Relaxed surfaces of CaGaGeN3 (Cc)

Miller indices refer to the conventional cell with roughly a = 10.2 Å, b = 5.8 Å, c = 5.2 Å, beta = 89.9°. A slab's termination, or an adsorbate's site, needn't be the most stable one. Unless it was free, the lattice is the bulk crystal's, which may come from another functional.

A (110) slab (6 Ca, 6 Ga, 6 Ge and 18 N atoms), relaxed in r2SCAN with the first 12 atoms held:
36
Lattice="5.2072 0 0 0.0045 5.8662 0 0 0 28.6222" pbc="T T F"
N 2.069 1.38 12.589
Ga 0.164 1.049 12.66
Ca 2.593 4.937 12.73
N 5.07 5.028 12.974
N 4.673 2.212 14.03
Ga 2.768 1.984 14.281
Ge 0.139 3.887 14.396
N 1.984 3.722 14.724
N 2.462 0.767 15.758
Ca 5.192 0.933 15.958
N 4.588 4.465 16.012
Ge 2.742 4.831 16.034
Ca 2.644 1.913 7.452
N 2.136 4.168 7.508
Ga 0.365 3.895 7.89
N 4.928 2.136 7.961
N 4.682 5.149 8.985
Ga 2.77 4.872 9.146
Ge 0.138 0.967 9.294
N 2.002 0.824 9.581
N 2.5 3.728 10.752
Ge 2.746 1.909 10.918
Ca 5.171 3.852 10.899
N 4.591 1.513 10.956
Ca 2.568 2.046 17.661
N 2.07 4.359 17.713
Ga 0.156 4.017 17.756
N 5.071 2.111 18.015
N 4.704 5.165 19.22
Ga 2.78 4.971 19.387
Ge 0.125 1.039 19.478
N 1.986 0.852 19.813
Ge 2.896 2.099 20.768
N 2.369 3.791 20.91
N 4.632 1.764 21.049
Ca 0.032 4.061 21.226

A (010) slab (8 Ca, 8 Ga, 8 Ge and 24 N atoms), relaxed in r2SCAN:
48
Lattice="5.2072 0 0 0.009 10.1623 0 0 0 25.2587" pbc="T T F"
N 4.682 2.045 7.622
N 4.605 8.161 7.551
Ca 2.65 5.101 7.696
Ga 2.95 1.721 8.061
N 4.962 5.048 8.149
Ge 2.963 8.454 8.061
Ca 0.11 0 8.502
N 2.442 10.13 8.478
Ge 0.087 3.365 8.721
Ga 0.113 6.815 8.719
N 2.041 7.098 8.833
N 1.973 3.116 8.919
N 4.57 3.058 10.465
N 4.647 7.151 10.536
Ge 2.735 3.378 10.657
Ga 2.756 6.803 10.656
Ca 2.599 0.009 10.898
N 5.069 10.128 11.042
N 2.433 5.049 11.334
Ca 5.193 5.093 11.534
Ga 0.141 1.776 11.686
Ge 0.119 8.412 11.675
N 2.046 2.099 11.786
N 1.963 8.099 11.881
N 4.567 8.099 13.378
N 4.649 2.099 13.472
Ga 2.745 1.776 13.573
Ge 2.722 8.412 13.584
Ca 2.589 5.093 13.725
N 5.037 5.049 13.925
N 2.466 10.128 14.217
Ca 5.202 0.009 14.361
Ge 0.131 3.378 14.602
Ga 0.152 6.803 14.603
N 2.044 7.151 14.723
N 1.966 3.058 14.793
N 4.576 3.116 16.339
N 4.644 7.098 16.426
Ge 2.691 3.365 16.537
Ga 2.716 6.815 16.54
Ca 2.713 0 16.756
N 5.046 10.13 16.781
N 2.358 5.048 17.11
Ga 0.346 1.721 17.198
Ge 0.359 8.454 17.198
N 2.079 2.045 17.636
Ca 0.046 5.101 17.563
N 2.001 8.161 17.708

A (100) slab (6 Ca, 6 Ga, 6 Ge and 18 N atoms), relaxed in r2SCAN with the first 12 atoms held:
36
Lattice="5.2072 0 0 0 5.8632 0 0 0 28.5151" pbc="T T F"
Ca 2.589 1.068 12.591
N 5.066 1.325 12.635
N 2.462 4.538 12.635
Ca 5.192 4.795 12.591
Ge 0.134 1.986 14.334
Ge 2.738 3.877 14.334
N 1.98 2.188 14.64
N 4.583 3.675 14.64
N 4.668 0.832 15.602
N 2.065 5.031 15.602
Ga 2.763 0.936 15.924
Ga 0.16 4.928 15.924
Ca 5.128 1.783 7.421
Ca 2.524 4.08 7.421
N 2.473 1.688 7.551
N 5.077 4.175 7.551
Ge 2.727 0.99 9.213
Ge 0.124 4.874 9.213
N 4.593 0.741 9.539
N 1.99 5.122 9.539
N 2.083 2.081 10.589
N 4.687 3.782 10.589
Ga 0.169 2 10.791
Ga 2.773 3.864 10.791
Ca 0.019 1.86 17.576
Ca 2.623 4.003 17.576
N 2.504 1.597 17.782
N 5.107 4.267 17.782
Ge 2.813 0.932 19.464
Ge 0.209 4.931 19.464
N 4.665 0.76 19.753
N 2.062 5.104 19.753
Ga 0.301 2.096 20.761
N 2.142 2.07 20.779
Ga 2.904 3.767 20.761
N 4.745 3.793 20.779

A (001) slab (8 Ca, 8 Ga, 8 Ge and 24 N atoms), relaxed in r2SCAN with the first 16 atoms held:
48
Lattice="5.8662 0 0 0.0061 10.1571 0 0 0 25.4344" pbc="T T F"
Ga 1.994 0.07 10.898
Ge 1.911 3.396 10.871
Ga 4.93 5.149 10.898
Ge 4.848 8.475 10.871
N 1.547 3.418 12.717
N 4.483 8.497 12.717
N 2.223 0.322 12.803
N 5.159 5.4 12.803
N 5.04 1.378 13.198
N 2.11 6.457 13.198
Ca 3.882 3.472 13.324
Ca 0.951 8.551 13.324
Ga 1.061 1.692 13.502
Ge 0.969 5.035 13.475
Ga 3.997 6.771 13.502
Ge 3.905 10.113 13.475
Ca 1.048 8.383 7.065
N 2.19 0.187 7.548
N 4.672 8.51 7.547
N 5.075 5.285 7.635
Ca 3.866 3.406 8.096
N 2.132 6.471 8.052
N 4.958 1.398 8.241
Ga 4.074 6.856 8.225
Ge 3.893 10.007 8.222
Ga 0.919 1.163 8.391
Ge 0.792 5.371 8.385
N 0.831 4.737 10.145
N 1.397 1.766 10.193
N 4.351 6.834 10.214
N 3.711 9.752 10.162
N 3.718 3.658 10.617
Ca 2.044 6.862 10.615
Ca 4.91 1.592 10.682
N 0.769 8.787 10.88
N 0.679 4.678 15.204
N 1.295 1.68 15.499
N 3.813 9.822 15.485
N 4.338 6.745 15.68
Ga 1.938 10.145 15.815
N 3.402 3.786 15.893
Ca 2.037 6.424 15.912
Ge 4.94 8.4 15.88
N 0.856 8.618 15.866
Ca 4.863 1.884 16.321
Ge 1.608 3.417 16.252
Ga 4.99 4.772 16.357
N 0.219 3.574 17.49
